Relaxed surfaces of Mn2AsSiCo4 (P4/mmm)

Miller indices refer to the conventional cell with roughly a = 4.0 Å, c = 5.7 Å. A slab's termination, or an adsorbate's site, needn't be the most stable one. Unless it was free, the lattice is the bulk crystal's, which may come from another functional.

A (100) slab (3 As, 12 Co, 6 Mn and 3 Si atoms, net moment 34.3 μB), relaxed in r2SCAN with the first 8 atoms held:
24
Lattice="3.9974 0 0 0 5.6601 0 0 0 24.2735" pbc="T T F"
As 1.999 0 11.137
Co 0 1.439 11.137
Mn 1.999 2.83 11.137
Co 0 4.221 11.137
Mn 0 0 13.136
Co 1.999 1.439 13.136
Si 0 2.83 13.136
Co 1.999 4.221 13.136
As 1.999 0 7.103
Mn 1.999 2.83 7.103
Co 0 1.384 7.211
Co 0 4.276 7.211
Si 0 2.83 9.101
Mn 0 0 9.161
Co 1.999 1.437 9.151
Co 1.999 4.223 9.151
Co 0 1.419 15.124
Mn 1.999 2.83 15.104
Co 0 4.241 15.124
As 1.999 0 15.216
Si 0 2.83 17.031
Co 1.999 1.517 17.12
Co 1.999 4.143 17.12
Mn 0 0 17.283

A (112) slab (6 As, 24 Co, 12 Mn and 6 Si atoms, net moment 68.3 μB), relaxed in r2SCAN:
48
Lattice="5.6532 0 0 0 7.9997 0 0 0 24.3131" pbc="T T F"
Mn 0 4.026 7.049
As 2.827 4.011 7.07
Mn 0 7.986 7.077
Co 1.497 1.983 7.201
Co 4.156 1.983 7.201
Co 1.481 6.023 7.218
Co 4.172 6.023 7.218
Si 2.827 7.999 7.306
As 0 2.019 9.095
Si 0 5.998 9.105
Mn 2.827 2.017 9.203
Co 1.411 4.026 9.163
Co 4.242 4.026 9.163
Mn 2.827 5.998 9.188
Co 1.392 7.989 9.176
Co 4.261 7.989 9.176
Mn 0 4.005 11.141
Si 2.827 4.01 11.136
Co 1.401 5.992 11.141
Co 4.252 5.992 11.141
Mn 0 0.016 11.179
As 2.827 0.011 11.159
Co 1.408 2.027 11.192
Co 4.246 2.027 11.192
Co 1.419 3.995 13.121
Co 4.234 3.995 13.121
Mn 2.827 6.006 13.135
Co 1.425 0.029 13.172
Co 4.228 0.029 13.172
Si 0 2.012 13.177
Mn 2.827 2.017 13.173
As 0 6.011 13.154
Mn 0 0.023 15.125
Mn 0 4.005 15.11
Co 1.434 6.032 15.137
Co 4.219 6.032 15.137
Si 2.827 0.023 15.208
Co 1.415 1.996 15.151
Co 4.238 1.996 15.151
As 2.827 4.002 15.218
Si 0 6.023 17.007
Co 1.329 4.038 17.112
Co 4.324 4.038 17.112
Co 1.345 7.998 17.095
Co 4.308 7.998 17.095
As 0 2.01 17.243
Mn 2.827 6.035 17.236
Mn 2.827 1.996 17.265

A (001) slab (2 As, 8 Co, 4 Mn and 2 Si atoms, net moment 24.4 μB), relaxed in r2SCAN with the first 8 atoms held:
16
Lattice="3.9974 0 0 0 3.9974 0 0 0 24.1614" pbc="T T F"
Si 0 0 9.97
Mn 1.999 1.999 9.97
Co 1.999 0 11.361
Co 0 1.999 11.361
Mn 0 0 12.8
As 1.999 1.999 12.8
Co 1.999 0 14.239
Co 0 1.999 14.239
Mn 0 0 7.089
As 1.999 1.999 7.14
Co 1.999 0 8.587
Co 0 1.999 8.587
Si 0 0 15.616
Mn 1.999 1.999 15.648
Co 1.999 0 17.137
Co 0 1.999 17.137

A (113) slab (7 As, 28 Co, 14 Mn and 7 Si atoms, net moment 82.8 μB), relaxed in r2SCAN with the first 20 atoms held:
56
Lattice="5.6532 0 0 2.8266 10.1952 0 0 0 24.8525" pbc="T T F"
Co 4.24 7.468 10.691
Co 7.066 7.468 10.691
Mn 2.827 9.415 11.063
Si 5.653 9.415 11.063
Co 1.413 1.168 11.436
Co 4.24 1.168 11.436
As 2.827 3.142 11.848
Mn 5.653 3.142 11.848
Co 4.24 5.117 12.26
Co 7.066 5.117 12.26
Si 2.827 7.064 12.632
Mn 5.653 7.064 12.632
Co 4.24 9.012 13.005
Co 7.066 9.012 13.005
Mn 2.827 0.791 13.417
As 5.653 0.791 13.417
Co 1.413 2.766 13.829
Co 4.24 2.766 13.829
Mn 2.827 4.713 14.202
Si 5.653 4.713 14.202
Mn 5.653 0.015 7.134
As 2.827 0.095 7.192
Co 1.447 1.994 7.604
Co 4.206 1.994 7.604
Mn 5.653 3.939 7.862
Si 2.827 3.864 8.033
Co 4.143 5.829 8.335
Co 7.163 5.829 8.335
Mn 5.653 7.852 8.541
As 2.827 7.857 8.686
Co 4.234 9.825 9.135
Co 7.072 9.825 9.135
Mn 2.827 1.565 9.524
Si 5.653 1.587 9.486
Co 1.395 3.513 9.902
Co 4.258 3.513 9.902
As 5.653 5.522 10.216
Mn 2.827 5.487 10.316
Co 4.252 6.654 14.594
Co 7.054 6.654 14.594
Mn 2.827 8.626 14.967
As 5.653 8.618 15.067
Co 1.429 0.414 15.361
Co 4.224 0.414 15.361
Si 2.827 2.338 15.739
Mn 5.653 2.402 15.725
Co 1.494 4.243 16.218
Co 4.159 4.243 16.218
As 2.827 6.263 16.577
Mn 5.653 6.236 16.65
Co 4.149 8.313 16.965
Co 7.157 8.313 16.965
Si 5.653 0.122 17.21
Mn 2.827 0.093 17.432
Co 1.317 2.103 17.605
Co 4.337 2.103 17.605
